Relaxed point defects in CuGa2AsO6 (C2/c)

Each is one defect in a periodic cell, named by the atoms that it adds and removes. Nearby atoms may have rearranged, and its site needn't be the most stable one. Unless it was free, the lattice is the bulk crystal's, which may come from another functional.

O in place of one As atom (As5Cu6Ga12O37, charge -2, atomic moments summing to 0.9 μB), loosely relaxed in r2SCAN:
60
Lattice="1.6759 -8.6182 5.2648 1.6759 8.6182 5.2648 -11.0615 0 5.388" pbc="T T T"
Cu -0.648 0.129 1.317
Ga -0.319 2.934 2.904
O 1.184 2.175 3.743
Cu -1.652 0.165 3.928
O -1.699 2.063 3.922
O -1.774 -1.701 3.985
O -4.8 2.173 4.105
Ga -3.155 2.544 4.918
Ga 0.699 -5.693 4.983
O 0.085 -3.985 5.028
O -2.586 -4.32 5.119
O -3.084 4.384 5.237
Ga -1.365 -2.843 5.459
O -0.062 -1.479 6.262
O -8.647 -2.315 6.367
O 1.082 -2.217 6.493
O -3.244 1.578 6.493
O 1.026 -6.607 6.579
As -7.321 -3.332 6.638
Cu -2.952 -0.265 6.566
O 1.029 6.841 6.59
O -2.761 -2.11 6.708
As -3.354 5.294 6.656
O -5.948 -2.349 6.766
O -2.031 6.314 6.932
O 2.13 -1.438 6.958
Ga -4.274 -2.704 7.576
Ga -0.293 6.051 7.639
O -0.157 4.195 7.727
O -4.367 -4.544 7.857
O -3.614 4.238 7.961
O -7.58 -4.244 8.058
O 1.95 -3.971 8.082
Ga -3.281 2.43 8.128
O -8.096 4.302 8.19
Ga -7.513 -6.085 8.372
O -1.646 2.147 8.862
As -0.395 3.256 9.149
O -5.869 -6.452 9.188
As -4.499 -5.461 9.278
O -4.517 -1.974 9.277
Cu -4.509 -0.15 9.272
O -4.51 1.688 9.268
O -8.91 6.913 9.318
O -8.974 -6.561 9.361
O 0.867 2.16 9.424
As -8.609 3.259 9.42
O -7.369 2.144 9.722
Ga -5.72 2.422 10.429
O -5.393 4.231 10.596
O -4.635 -4.546 10.701
O -8.871 4.196 10.839
Ga -8.711 6.05 10.93
Ga -4.728 -2.708 10.981
O -3.052 -2.344 11.782
O -6.238 -2.116 11.853
Cu -6.048 -0.272 11.994
O -5.738 1.568 12.063
Ga -7.639 -2.837 13.1
Cu -7.345 0.16 14.633

Cu in place of one O atom (As6Cu7Ga12O35, charge +1), loosely relaxed in r2SCAN:
60
Lattice="1.6759 -8.6182 5.2648 1.6759 8.6182 5.2648 -11.0615 0 5.388" pbc="T T T"
Cu -0.501 0.035 1.441
Ga -0.904 2.835 2.798
Cu 0.705 1.148 3.494
O -1.832 -1.606 3.994
Cu -1.65 0.205 4.052
O -4.666 2.298 4.052
O -1.785 2.037 4.155
Ga 1.036 -5.956 4.848
Ga -3.238 2.701 5.129
O 1.231 -4.145 5.15
O -2.923 4.499 5.301
O -1.921 -4.309 5.421
Ga -1.855 -2.478 5.621
O -0.191 -2.025 6.301
O 0.927 -6.762 6.538
As 1.082 -3.107 6.486
O -3.217 -1.834 6.633
O 1.096 6.812 6.632
As -7.492 -3.355 6.686
O -8.893 -2.415 6.659
O -6.163 -2.317 6.717
Cu -3.219 0.004 6.726
O -3.166 1.834 6.723
As -3.188 5.465 6.682
O -1.888 6.524 6.862
Ga -4.571 -2.606 7.605
Ga -0.274 6.138 7.643
O -4.296 -4.424 7.808
O 0.759 -4.001 7.927
O -8.744 4.068 7.912
O -0.153 4.316 7.869
O -7.51 -4.293 8.107
O -3.391 4.509 8.075
Ga -7.323 -6.119 8.303
Ga -3.209 2.69 8.357
O -5.691 -6.451 9.102
As -4.394 -5.379 9.208
O -4.566 -1.789 9.245
Cu -4.535 0.046 9.243
O -1.613 2.389 9.246
O -4.567 1.891 9.272
O 1.1 2.331 9.295
As -8.985 3.059 9.295
As -0.241 3.361 9.271
O -8.729 6.765 9.349
O -8.645 -6.785 9.401
O -7.562 2.128 9.512
Ga -5.946 2.508 10.308
O -5.781 4.332 10.534
O -4.508 -4.457 10.634
O -9.179 4.103 10.659
Ga -4.432 -2.623 10.873
Ga -8.76 5.885 10.956
O -2.853 -2.17 11.711
O -5.818 1.678 11.944
O -5.728 -1.993 11.982
Cu -5.779 -0.152 11.97
O -8.589 -2.202 12.071
Ga -7.054 -2.719 12.994
Cu -7.009 -0.017 14.618

Cu in place of one O atom (As6Cu7Ga12O35, charge -1), loosely relaxed in r2SCAN:
60
Lattice="1.6759 -8.6182 5.2648 1.6759 8.6182 5.2648 -11.0615 0 5.388" pbc="T T T"
Cu -0.994 -0.06 1.049
Ga -0.426 2.098 2.745
O -4.649 2.425 4.05
O -1.544 -1.838 4.076
Cu -1.602 0.013 4.149
O -1.7 1.866 4.138
Ga 0.83 -6.008 4.831
Ga -3.064 2.693 5.001
O 1.107 -4.195 5.13
O -2.121 -4.474 5.293
O -2.829 4.512 5.354
Ga -1.779 -2.697 5.69
O 0.311 -6.851 6.355
O 0.907 6.72 6.468
O -3.168 -1.863 6.562
Cu -3.178 -0.012 6.562
O -3.299 1.821 6.615
As 1.108 -3.483 6.679
O -8.826 -2.141 6.727
As -3.214 5.449 6.726
As -7.472 -3.177 6.767
O -0.323 -2.574 6.816
O -6.142 -2.133 6.825
O -1.986 6.553 7.095
Ga -4.52 -2.496 7.623
O -0.448 4.259 7.734
Ga -0.292 6.092 7.684
O -4.304 -4.315 7.835
O 1.215 -4.603 7.936
Cu -10.138 0.233 8.051
O -3.571 4.461 8.063
O -7.525 -4.112 8.191
O -8.235 4.25 8.24
Ga -3.336 2.636 8.263
Ga -7.368 -5.953 8.379
O 1.055 2.376 8.961
O -5.704 -6.317 9.136
O -1.702 2.223 9.067
As -0.373 3.262 9.107
As -4.38 -5.272 9.238
O -4.524 -1.686 9.269
Cu -4.626 0.143 9.299
O -4.682 1.978 9.293
O -8.692 6.905 9.384
O -8.68 -6.656 9.462
As -8.944 3.228 9.526
O -7.616 2.101 9.71
Ga -6.027 2.667 10.372
O -5.633 4.476 10.648
O -4.54 -4.342 10.652
Ga -4.468 -2.514 10.908
O -8.625 4.216 10.979
Ga -8.683 6.018 11
O -2.841 -2.144 11.684
O -5.8 -1.842 11.954
Cu -5.807 0.005 11.997
O -5.769 1.84 12.018
O -8.654 -2.408 12.191
Ga -7.019 -2.674 13.063
Cu -7.029 0.113 14.691

Cu in place of one Ga atom (As6Cu7Ga11O36, charge -2), relaxed in r2SCAN:
60
Lattice="1.6759 -8.6182 5.2648 1.6759 8.6182 5.2648 -11.0615 0 5.388" pbc="T T T"
Cu -0.673 -0.122 1.372
Cu -0.723 2.77 3.158
O 1.151 2.244 3.751
O -2.098 -1.873 3.917
Cu -2.021 -0.032 4.029
O -4.969 2.196 4.139
O -1.945 1.747 4.251
Ga -3.362 2.447 5.042
Ga 0.926 -6.124 5.15
O 1.048 -4.269 5.178
O -3.283 4.311 5.242
O -2.161 -4.486 5.276
Ga -1.884 -2.668 5.553
O -0.283 -2.211 6.327
O -8.685 -2.119 6.279
As 1.087 -3.213 6.526
Cu -3.279 -0.093 6.649
As -3.202 5.284 6.622
O -1.82 6.25 6.571
O 0.816 -6.96 6.709
As -7.416 -3.152 6.665
O -3.152 -1.94 6.665
O -3.574 1.725 6.735
O 1.161 6.638 6.651
O -6.119 -2.115 6.976
Ga -0.267 5.96 7.544
Ga -4.491 -2.548 7.73
O -0.036 4.141 7.754
O -8.419 4.286 7.835
O -4.377 -4.38 7.901
O 1.17 -3.928 8.031
O -7.766 -4.073 8.057
O -3.22 4.39 8.073
Ga -7.596 -5.901 8.335
Ga -3.177 2.551 8.308
O -1.503 2.124 8.929
O -5.955 -6.292 9.104
As -0.206 3.184 9.148
O -7.127 2.357 9.192
As -8.603 3.238 9.186
As -4.578 -5.346 9.289
O 1.122 2.183 9.308
O -8.984 6.857 9.251
O -8.765 -6.708 9.443
O -4.394 -1.759 9.379
Cu -4.372 0.073 9.476
O -4.287 1.906 9.596
Ga -5.766 2.676 10.355
O -8.521 4.193 10.634
O -5.318 4.458 10.63
O -4.735 -4.399 10.696
Ga -8.673 6.008 10.85
Ga -4.457 -2.599 11.011
O -8.597 -2.206 11.726
O -2.863 -2.298 11.898
O -5.74 -1.805 12.022
Cu -5.849 0.032 11.992
O -6.011 1.863 11.977
Ga -7.197 -2.572 12.871
Cu -7.188 0.072 14.598

Cu in place of one Ga atom (As6Cu7Ga11O36, charge -1, atomic moments summing to 1 μB), loosely relaxed in r2SCAN:
60
Lattice="1.6759 -8.6182 5.2648 1.6759 8.6182 5.2648 -11.0615 0 5.388" pbc="T T T"
Cu -0.869 0.028 1.363
Cu -0.616 2.572 2.971
O -2.005 -1.885 3.972
Cu -1.928 -0.058 4.049
O 0.993 2.356 4.02
O -4.856 2.218 4.086
O -1.851 1.729 4.18
Ga 0.884 -6.024 4.989
O 1.102 -4.18 5.028
Ga -3.258 2.476 4.997
O -2.082 -4.53 5.248
O -3.14 4.327 5.214
Ga -1.859 -2.72 5.594
O -8.724 -2.111 6.438
As 1.139 -3.251 6.463
O -0.279 -2.311 6.453
O 0.488 -6.801 6.568
Cu -3.249 -0.125 6.622
As -3.185 5.304 6.599
O -1.848 6.331 6.63
O 1.08 6.807 6.648
As -7.447 -3.179 6.691
O -3.152 -1.973 6.656
O -3.469 1.702 6.658
O -6.114 -2.166 6.898
Ga -0.285 6.016 7.563
Ga -4.511 -2.577 7.703
O -0.137 4.186 7.69
O -4.382 -4.406 7.893
O 1.321 -4.16 7.856
O -8.443 4.267 8.013
O -3.267 4.389 8.034
O -7.695 -4.118 8.092
Ga -3.203 2.55 8.252
Ga -7.487 -5.942 8.371
O -1.534 2.139 8.921
O 1.151 2.241 9.097
As -0.23 3.198 9.067
O -5.864 -6.353 9.155
As -4.506 -5.37 9.289
O -4.463 -1.772 9.345
O -8.931 6.893 9.295
Cu -4.463 0.062 9.403
O -4.419 1.904 9.444
As -8.71 3.306 9.405
O -8.698 -6.689 9.506
O -7.351 2.283 9.477
Ga -5.806 2.641 10.382
O -5.489 4.453 10.603
O -4.663 -4.433 10.703
O -8.657 4.282 10.816
Ga -8.693 6.113 10.943
Ga -4.454 -2.614 10.975
O -2.849 -2.292 11.812
O -8.578 -2.202 11.796
O -5.73 -1.864 12.029
Cu -5.783 -0.022 12.014
O -5.863 1.815 12.019
Ga -7.165 -2.588 12.935
Cu -7.126 0.099 14.626

Cu in place of one As atom (As5Cu7Ga12O36, charge -4), loosely relaxed in r2SCAN:
60
Lattice="1.6759 -8.6182 5.2648 1.6759 8.6182 5.2648 -11.0615 0 5.388" pbc="T T T"
Cu -0.656 0.116 1.323
Ga -0.322 2.72 3.03
O 0.611 4.241 3.518
Cu -1.759 0.082 4.024
O -1.787 1.963 3.98
O -4.804 2.375 4.028
O -1.728 -1.769 4.078
O -0.264 -4.338 4.372
Ga 0.694 -5.827 4.945
Ga -3.178 2.655 4.939
O -2.73 -4.399 5.101
O -2.94 4.471 5.212
Ga -1.758 -2.882 5.651
O -8.838 -2.187 6.379
Cu 1.073 -3.134 6.541
O -3.278 -1.87 6.453
Cu -3.256 -0.04 6.481
O 1.009 -6.618 6.61
O -3.374 1.802 6.554
As -3.137 5.407 6.626
O 1.034 6.848 6.584
As -7.521 -3.194 6.67
O -6.219 -2.134 6.889
O -1.818 6.415 6.905
O -0.654 -3.003 7.032
Ga -4.531 -2.488 7.59
O -0.289 4.149 7.661
Ga -0.149 5.982 7.718
O -4.504 -4.33 7.866
O -3.522 4.418 7.949
O -7.735 -4.117 8.09
Ga -3.138 2.614 8.228
O -7.965 4.24 8.195
Ga -7.527 -5.936 8.386
O -1.513 2.168 8.828
O -9.83 1.859 9.053
As -0.167 3.276 9.197
O -8.948 6.879 9.215
O -5.888 -6.232 9.274
As -4.505 -5.256 9.282
O -4.511 -1.729 9.282
Cu -4.503 0.107 9.29
O -4.498 1.944 9.3
O -8.908 -6.611 9.371
As -8.848 3.287 9.361
O 0.842 1.884 9.551
O -7.482 2.2 9.715
Ga -5.868 2.622 10.354
O -5.472 4.423 10.619
O -4.495 -4.327 10.698
Ga -8.833 6.003 10.835
O -8.733 4.17 10.889
Ga -4.442 -2.486 10.97
O -8.259 -2.9 11.487
O -2.749 -2.139 11.652
O -5.671 1.819 12.036
Cu -5.717 -0.024 12.111
O -5.641 -1.853 12.155
Ga -7.186 -2.83 12.893
Cu -7.268 0.12 14.565

Cu in place of one As atom (As5Cu7Ga12O36, charge -3, atomic moments summing to 0.9 μB), loosely relaxed in r2SCAN:
60
Lattice="1.6759 -8.6182 5.2648 1.6759 8.6182 5.2648 -11.0615 0 5.388" pbc="T T T"
Cu -0.645 0.086 1.329
Ga -0.315 2.638 3.027
O 0.609 4.218 3.299
O -1.789 1.941 3.98
O -1.652 -1.789 4.119
Cu -1.74 0.063 4.071
O -0.259 -4.399 4.622
Ga 0.681 -5.972 4.894
Ga -3.173 2.656 4.945
O -2.753 -4.427 5.124
O -2.833 4.458 5.247
Ga -1.81 -2.907 5.652
O -8.829 -2.204 6.314
O -3.269 -1.897 6.476
Cu -3.259 -0.059 6.481
O -3.387 1.782 6.542
O 1.017 -6.663 6.591
Cu 1.02 -2.736 6.641
As -3.127 5.404 6.638
O 1.042 6.836 6.598
As -7.519 -3.199 6.662
O -6.248 -2.119 6.939
O -1.82 6.4 6.994
O -0.667 -2.861 7.064
Ga -4.552 -2.491 7.6
O -0.14 4.157 7.718
Ga -0.133 5.991 7.747
O -4.525 -4.331 7.861
O -3.58 4.411 7.932
O -7.811 -4.137 8.06
Ga -3.17 2.616 8.208
O -7.954 4.226 8.154
Ga -7.502 -5.945 8.358
O -1.523 2.2 8.78
O -9.825 1.847 9.109
As -0.182 3.258 9.221
O -8.889 -6.642 9.335
O -5.892 -6.217 9.293
O -3.108 -6.221 9.272
As -4.499 -5.253 9.282
O -4.5 -1.727 9.283
Cu -4.502 0.104 9.286
O -4.505 1.937 9.286
As -8.84 3.284 9.324
O 0.826 1.84 9.439
O -7.484 2.23 9.744
Ga -5.848 2.633 10.346
O -5.414 4.421 10.629
O -4.472 -4.33 10.703
O -8.857 4.172 10.836
Ga -8.84 6.004 10.832
Ga -4.418 -2.491 10.962
O -8.358 -2.707 11.565
O -2.715 -2.13 11.607
O -5.644 1.806 12.019
O -5.679 -1.872 12.1
Cu -5.725 -0.035 12.081
Ga -7.16 -2.834 12.917
O -7.309 -1.754 14.471
Cu -7.246 0.098 14.518

Ga in place of one O atom (As6Cu6Ga13O35, charge +1), relaxed in r2SCAN:
60
Lattice="1.6759 -8.6182 5.2648 1.6759 8.6182 5.2648 -11.0615 0 5.388" pbc="T T T"
Cu -0.519 0.033 1.421
Ga -0.406 2.729 3.036
O -1.713 -1.691 4.032
O -4.637 2.391 3.981
Cu -1.677 0.145 4.093
O -1.617 1.987 4.176
Ga 1.01 -5.939 5.008
Ga -3.125 2.699 5.002
O 1.125 -4.104 5.217
O -2.877 4.511 5.225
O -2.158 -4.32 5.463
Ga -1.88 -2.514 5.68
As 1.053 -3.154 6.633
O -0.292 -2.143 6.552
O -3.284 -1.769 6.566
Cu -3.264 0.066 6.626
O -3.248 1.892 6.641
As -3.153 5.463 6.605
O 1.207 -6.749 6.677
As -7.528 -3.303 6.678
O -8.956 -2.334 6.731
O -6.206 -2.266 6.654
O -1.813 6.482 6.816
O 1.184 6.779 6.772
Ga -4.605 -2.519 7.582
Ga -0.275 6.048 7.699
O -4.322 -4.33 7.778
O 0.93 -4.098 8.044
O -0.045 4.241 7.953
O -8.442 4.263 8.004
O -3.357 4.541 8.021
O -7.526 -4.202 8.111
Ga -7.347 -6.044 8.304
Ga -3.277 2.709 8.291
Ga -9.884 -1.205 8.45
O -5.686 -6.371 9.051
As -4.378 -5.304 9.17
O -4.628 -1.687 9.215
Cu -4.655 0.155 9.21
O -4.716 2.007 9.195
O -1.681 2.347 9.18
As -9.08 3.231 9.237
O -8.73 6.906 9.34
O -8.7 -6.657 9.389
As -0.306 3.307 9.359
O -7.79 2.15 9.583
O 1.018 2.274 9.578
Ga -6.113 2.575 10.252
O -6.011 4.426 10.516
O -4.522 -4.372 10.587
O -9.274 4.216 10.657
Ga -4.418 -2.541 10.833
Ga -8.784 5.948 10.882
O -2.796 -2.14 11.628
O -5.712 -1.857 11.93
Cu -5.778 -0.02 11.897
O -5.866 1.808 11.913
O -8.637 -2.181 12.096
Ga -7.034 -2.57 12.958
Cu -7.051 0.119 14.64

Ga in place of one O atom (As6Cu6Ga13O35, charge -1), loosely relaxed in r2SCAN:
60
Lattice="1.6759 -8.6182 5.2648 1.6759 8.6182 5.2648 -11.0615 0 5.388" pbc="T T T"
Cu -0.941 -0.031 1.061
Ga -0.465 2.239 2.667
O -1.853 -1.748 3.989
Cu -1.783 0.084 4.099
Ga 0.939 0.583 4.096
O -1.791 1.915 4.084
O -4.734 2.314 4.085
Ga 0.878 -5.97 4.804
Ga -3.154 2.672 4.994
O 1.187 -4.169 5.115
O -2.039 -4.432 5.195
O -3.052 4.506 5.289
Ga -1.846 -2.634 5.597
O 0.329 -6.855 6.287
As 1.043 -3.377 6.622
O -0.309 -2.353 6.551
O -8.72 -2.152 6.637
O -3.169 -1.87 6.606
Cu -3.213 -0.02 6.602
O -3.325 1.815 6.624
O 1.025 6.78 6.556
As -7.408 -3.209 6.735
As -3.25 5.428 6.701
O -6.08 -2.172 6.849
O -1.987 6.541 6.846
O -0.361 4.303 7.627
Ga -0.337 6.144 7.577
Ga -4.484 -2.548 7.673
O 0.892 -4.457 7.903
O -4.283 -4.371 7.853
O -7.514 -4.157 8.149
O -3.367 4.457 8.093
O -8.523 4.187 8.22
Ga -7.388 -5.997 8.338
Ga -3.22 2.619 8.265
O 1.168 2.449 8.859
O -1.554 2.215 8.973
As -0.272 3.308 9.003
O -5.735 -6.403 9.073
As -4.434 -5.347 9.239
O -4.448 -1.749 9.321
O -8.668 -6.686 9.444
Cu -4.474 0.085 9.354
O -4.471 1.922 9.378
O -8.705 6.88 9.396
O -7.416 2.195 9.543
As -8.883 3.157 9.61
Ga -5.864 2.633 10.357
O -4.667 -4.423 10.649
O -5.508 4.44 10.626
Ga -4.52 -2.604 10.945
O -8.552 4.217 10.991
Ga -8.627 6.032 11.026
O -2.961 -2.241 11.861
O -5.868 -1.918 11.952
Cu -5.849 -0.068 11.973
O -5.815 1.771 11.991
O -8.708 -2.336 12.215
Ga -7.108 -2.687 13.082
Cu -7.036 0.088 14.673

Ga in place of one Cu atom (As6Cu5Ga13O36, charge +2), loosely relaxed in r2SCAN:
60
Lattice="1.6759 -8.6182 5.2648 1.6759 8.6182 5.2648 -11.0615 0 5.388" pbc="T T T"
Ga -0.639 -0.031 1.346
Ga -0.625 2.708 2.995
O 0.978 2.199 3.717
Cu -1.866 0.038 3.842
O -1.868 -1.769 3.933
O -1.946 1.856 3.916
O -4.83 2.217 4.115
Ga 1.013 -5.916 4.922
Ga -3.269 2.588 4.994
O 1.212 -4.13 5.197
O -3.006 4.4 5.188
O -2.029 -4.401 5.369
Ga -1.892 -2.584 5.608
O -0.306 -2.159 6.438
O 1.02 -6.817 6.592
As 1.032 -3.163 6.591
O -8.855 -2.25 6.624
O -3.259 -1.884 6.584
O -3.168 1.764 6.627
As -3.174 5.363 6.581
O 1.032 6.746 6.588
As -7.495 -3.259 6.726
Cu -3.241 -0.054 6.654
O -1.816 6.372 6.687
O -6.164 -2.243 6.831
Ga -0.32 5.916 7.623
Ga -4.557 -2.616 7.657
O -0.01 4.135 7.843
O -4.398 -4.437 7.875
O -8.626 4.223 7.933
O 0.845 -4.124 7.989
O -3.242 4.436 8.006
O -7.657 -4.216 8.122
Ga -7.397 -6.028 8.317
Ga -3.16 2.612 8.261
O -1.584 2.224 9.145
O -5.834 -6.406 9.19
As -4.497 -5.385 9.284
O -4.502 -1.763 9.284
Cu -4.499 0.064 9.285
O -4.497 1.905 9.287
As -8.751 3.221 9.298
As -0.238 3.216 9.267
O -8.712 -6.759 9.404
O -7.408 2.226 9.425
O 1.096 2.194 9.445
O -8.79 6.852 9.372
Ga -5.833 2.613 10.312
O -5.752 4.437 10.563
O -4.597 -4.437 10.694
O -8.987 4.138 10.721
Ga -4.438 -2.615 10.911
Ga -8.673 5.918 10.946
O -2.83 -2.241 11.734
Cu -5.748 -0.049 11.917
O -5.83 1.769 11.948
O -5.731 -1.878 11.984
O -8.688 -2.163 12.131
Ga -7.099 -2.578 12.961
Cu -7.107 0.04 14.737

Ga in place of one As atom (As5Cu6Ga13O36, charge -2), loosely relaxed in r2SCAN:
60
Lattice="1.6759 -8.6182 5.2648 1.6759 8.6182 5.2648 -11.0615 0 5.388" pbc="T T T"
Cu -0.647 -0.043 1.323
Ga -0.491 2.701 2.93
O 1.138 2.116 3.67
O -1.801 -1.781 4.039
Cu -1.8 0.054 4.001
O -1.814 1.906 3.985
O -4.798 2.311 4.007
Ga -3.202 2.6 4.923
Ga 0.879 -5.91 4.996
O 0.623 -4.157 5.102
O -2.959 4.414 5.202
O -2.431 -4.393 5.278
Ga -1.815 -2.649 5.698
O -3.397 -1.91 6.429
O -8.873 -2.282 6.484
Cu -3.337 -0.079 6.493
O -3.368 1.76 6.548
O 1.019 -6.836 6.595
Ga 1.027 -3.13 6.602
As -3.148 5.366 6.598
O 1.028 6.725 6.58
As -7.526 -3.254 6.72
O -0.535 -2.22 6.836
O -1.808 6.346 6.838
O -6.255 -2.17 6.922
Ga -4.584 -2.561 7.617
Ga -0.2 5.983 7.702
O -0.047 4.149 7.839
O -4.5 -4.398 7.859
O -8.243 4.231 8.005
O -3.438 4.398 7.967
O -7.71 -4.204 8.117
O 1.438 -4.162 8.093
Ga -3.22 2.577 8.184
Ga -7.469 -6.018 8.389
O -1.614 2.174 8.948
O -8.846 -6.708 9.347
O -5.862 -6.32 9.283
As -4.497 -5.326 9.278
O -4.491 -1.785 9.282
Cu -4.494 0.044 9.288
O -4.489 1.883 9.297
As -8.675 3.218 9.297
As -0.312 3.217 9.25
O -8.851 6.841 9.263
O 0.942 2.121 9.49
O -7.365 2.181 9.594
Ga -5.774 2.583 10.388
O -5.549 4.403 10.613
O -4.5 -4.399 10.7
O -8.932 4.146 10.712
Ga -4.413 -2.564 10.946
Ga -8.793 5.98 10.86
O -2.75 -2.178 11.662
O -8.482 -2.206 11.751
O -5.654 1.764 12.025
O -5.61 -1.906 12.118
Cu -5.67 -0.075 12.068
Ga -7.185 -2.64 12.865
Cu -7.182 0.059 14.578

As in place of one O atom (As7Cu6Ga12O35, charge +1), loosely relaxed in r2SCAN:
60
Lattice="1.6759 -8.6182 5.2648 1.6759 8.6182 5.2648 -11.0615 0 5.388" pbc="T T T"
Cu -0.531 0.038 1.257
Ga -0.798 2.585 2.857
As 0.946 1.057 3.521
O -1.761 -1.63 3.971
O -4.775 2.336 4.069
Cu -1.651 0.182 4.207
O -1.95 1.983 4.185
Ga 1.011 -5.935 4.877
Ga -3.331 2.713 5.135
O -2.035 -4.392 5.173
O 1.26 -4.15 5.268
O -3.109 4.518 5.421
Ga -1.937 -2.59 5.55
O 0.602 -6.832 6.437
O -0.386 -2.215 6.465
O -3.344 -1.868 6.489
O 1.058 6.811 6.506
Cu -3.351 -0.03 6.617
As 0.947 -3.227 6.659
O -8.884 -2.402 6.68
O -3.417 1.794 6.724
O -4.724 6.272 6.811
As -7.47 -3.283 6.911
As -3.266 5.426 6.851
O -2.021 6.568 6.952
O -6.272 -2.139 7.221
O -0.18 4.381 7.63
Ga -0.319 6.212 7.573
Ga -4.542 -2.553 7.707
O -4.384 -4.385 7.813
O -8.912 4.071 7.875
O 0.64 -4.225 8.006
O -3.254 4.432 8.233
Ga -7.424 -6.131 8.333
O -7.677 -4.307 8.254
Ga -3.094 2.595 8.352
O -1.366 2.198 8.851
O 1.307 2.517 8.949
O -5.74 -6.496 8.973
As -0.152 3.357 8.985
As -4.506 -5.373 9.191
O -7.009 2.577 9.158
As -8.644 3.057 9.245
O -8.629 6.728 9.342
O -4.233 -1.787 9.356
O -8.635 -6.835 9.518
Cu -4.275 0.036 9.473
O -4.225 1.869 9.587
Ga -5.667 2.661 10.403
O -4.762 -4.464 10.606
O -8.865 4.018 10.666
O -5.359 4.434 10.807
Ga -4.48 -2.671 10.956
Ga -8.715 5.846 10.953
O -5.929 -1.97 11.837
Cu -5.935 -0.126 11.893
O -6.004 1.707 11.948
O -8.823 -2.191 12.326
Ga -7.17 -2.707 12.971
Cu -7 -0.057 14.676

As in place of one O atom (As7Cu6Ga12O35, charge -1), loosely relaxed in r2SCAN:
60
Lattice="1.6759 -8.6182 5.2648 1.6759 8.6182 5.2648 -11.0615 0 5.388" pbc="T T T"
Cu -0.525 -0.085 1.407
Ga -0.679 2.553 3.052
O -2.369 1.867 3.599
Cu -2.205 0.037 3.768
O -2.134 -1.802 3.891
O -5.124 2.139 4.467
As 0.729 1.726 4.732
Ga -3.381 2.532 4.936
Ga 1.018 -6.042 5.02
O 1.199 -4.211 5.138
O -3.33 4.375 5.179
O -2.087 -4.433 5.347
Ga -1.922 -2.604 5.527
O -0.297 -2.192 6.273
O -8.569 -2.052 6.349
As 0.97 -3.279 6.547
O -1.794 6.237 6.536
O 1.144 -6.869 6.626
Cu -3.146 -0.087 6.606
O -3.065 1.742 6.568
As -3.202 5.304 6.595
As -7.344 -3.157 6.69
O -3.186 -1.926 6.655
O -4.547 6.324 6.68
O 1.182 6.677 6.69
O -6.062 -2.147 7.105
Ga -0.258 5.957 7.545
Ga -4.426 -2.602 7.803
O -0.006 4.151 7.832
O 0.606 -4.256 7.877
O -4.286 -4.427 8.049
O -7.773 -4.123 8.026
O -3.184 4.371 8.013
O -8.974 4.152 8.053
Ga -7.565 -5.948 8.203
Ga -3.075 2.538 8.216
O -1.511 2.164 9.097
O -7.118 2.52 9.122
O -8.83 -6.732 9.237
O -6.019 -6.291 9.153
As -0.2 3.209 9.234
O -4.366 1.902 9.318
As -4.657 -5.354 9.43
O -4.284 -1.758 9.425
Cu -4.368 0.071 9.396
O 1.106 2.18 9.433
O -8.849 6.849 9.353
As -8.678 3.18 9.464
Ga -5.712 2.736 10.249
O -5.17 4.473 10.661
O -4.889 -4.36 10.79
O -8.232 4.267 10.764
Ga -8.556 6.048 10.975
Ga -4.47 -2.578 11.051
O -5.879 1.821 11.846
Cu -5.878 -0.023 11.934
O -5.839 -1.877 12.028
O -8.758 -2.268 12.137
Ga -7.186 -2.664 13.017
Cu -7.141 0.053 14.547

As in place of one Cu atom (As7Cu5Ga12O36, charge +2), loosely relaxed in r2SCAN:
60
Lattice="1.6759 -8.6182 5.2648 1.6759 8.6182 5.2648 -11.0615 0 5.388" pbc="T T T"
As 0.279 -0.077 1.447
Ga -0.625 2.495 2.973
O -1.708 -1.74 4.009
Cu -1.779 0.059 4.196
O -1.811 1.88 4.188
Ga 0.962 -6.087 4.962
Ga -3.25 2.704 5.014
O -2.118 -4.454 5.221
O 1.23 -4.32 5.345
O -2.944 4.5 5.294
Ga -1.954 -2.658 5.606
O -3.38 -1.861 6.449
O 0.993 6.972 6.448
Cu -3.364 -0.011 6.513
O 0.893 -7.161 6.58
O -0.409 -2.387 6.581
O -3.483 1.822 6.614
As 0.975 -3.33 6.707
As -3.209 5.451 6.675
O -9.119 -2.422 6.806
O -1.922 6.542 6.842
As -7.643 -3.28 6.875
O -6.392 -2.158 6.956
Ga -4.673 -2.501 7.596
Ga -0.319 6.173 7.615
O 0.076 4.376 7.718
O -4.545 -4.334 7.754
O -8.422 4.192 7.844
O 0.83 -4.33 8.076
O -3.307 4.501 8.084
Ga -3.2 2.664 8.236
O -7.691 -4.248 8.268
Ga -7.366 -6.056 8.414
O -9.931 2.056 8.727
O -1.462 2.266 8.736
As -0.185 3.315 9.034
O -5.708 -6.424 9.108
O -2.992 -6.155 9.133
As -4.445 -5.3 9.151
O -4.468 -1.685 9.234
O 1.174 2.31 9.18
As -8.716 3.161 9.157
Cu -4.453 0.141 9.347
O -8.609 6.768 9.357
O -4.393 1.982 9.457
O -7.371 2.21 9.468
O -8.594 -6.831 9.585
Ga -5.825 2.627 10.396
O -9.253 4.064 10.518
O -4.567 -4.386 10.58
O -5.912 4.447 10.693
Ga -4.453 -2.568 10.853
Ga -8.808 5.793 10.9
O -2.909 -2.21 11.791
O -5.835 -1.865 11.85
Cu -5.839 -0.04 11.946
O -5.904 1.775 12.034
O -8.784 -2.281 12.289
Ga -7.088 -2.627 12.928
Cu -6.871 -0.04 14.834
